Relaxed crystal structures

Tb3Pd4As4 (Immm), relaxed in r2SCAN:
{"group": "Immm", "cell": {"a": 4.172, "b": 7.096, "c": 13.966}, "sites": [["Tb", "2a", 0, 0, 0], ["Tb", "4j", 0.5, 0, 0.3703], ["Pd", "8l", 0, 0.2999, 0.3282], ["As", "4h", 0, 0.1977, 0.5], ["As", "4i", 0, 0, 0.2153]]}

TbPd2As2 (I4/mmm), relaxed in r2SCAN:
{"group": "I4/mmm", "cell": {"a": 4.191, "c": 10.495}, "sites": [["Tb", "2a", 0, 0, 0], ["Pd", "4d", 0, 0.5, 0.25], ["As", "4e", 0, 0, 0.3836]]}

TbAs (Fm-3m), relaxed in r2SCAN:
{"group": "Fm-3m", "cell": {"a": 5.833}, "sites": [["Tb", "4a", 0, 0, 0], ["As", "4b", 0.5, 0.5, 0.5]]}

PdAs (P63/mmc), relaxed in r2SCAN:
{"group": "P6_3/mmc", "cell": {"a": 3.778, "c": 5.637}, "sites": [["Pd", "2a", 0, 0, 0], ["As", "2c", "1/3", "2/3", 0.25]]}

PdAs2 (Pnnm), relaxed in r2SCAN:
{"group": "Pnnm", "cell": {"a": 4.851, "b": 6.064, "c": 3.841}, "sites": [["Pd", "2a", 0, 0, 0], ["As", "4g", 0.1991, 0.3785, 0]]}

TbPdAs2 (P4/nmm), relaxed in r2SCAN:
{"group": "P4/nmm", "origin": 2, "cell": {"a": 4.029, "c": 9.662}, "sites": [["Tb", "2c", 0.25, 0.25, 0.2324], ["Pd", "2b", 0.75, 0.25, 0.5], ["As", "2a", 0.75, 0.25, 0], ["As", "2c", 0.25, 0.25, 0.6642]]}

TbPdAs (P63mc), relaxed in r2SCAN:
{"group": "P6_3mc", "cell": {"a": 4.309, "c": 7.443}, "sites": [["Tb", "2a", 0, 0, 0], ["Pd", "2b", "1/3", "2/3", 0.2732], ["As", "2b", "1/3", "2/3", 0.7277]]}

Pd2As (P-62m), relaxed in r2SCAN:
{"group": "P-62m", "cell": {"a": 6.661, "c": 3.666}, "sites": [["Pd", "3f", 0.2648, 0, 0], ["Pd", "3g", 0.606, 0, 0.5], ["As", "2c", "1/3", "2/3", 0], ["As", "1b", 0, 0, 0.5]]}

PdAs3 (Im-3), relaxed in r2SCAN:
{"group": "Im-3", "cell": {"a": 8.695}, "sites": [["Pd", "8c", 0.25, 0.25, 0.25], ["As", "24g", 0, 0.3553, 0.1439]]}
